Relaxed crystal structures

Ag2HgGeS4 (I-42m), relaxed in HSE06:
{"group": "I-42m", "cell": {"a": 5.625, "c": 11.807}, "sites": [["Ag", "4d", 0, 0.5, 0.25], ["Hg", "2a", 0, 0, 0], ["Ge", "2b", 0, 0, 0.5], ["S", "8i", 0.2765, 0.2765, 0.1146]]}
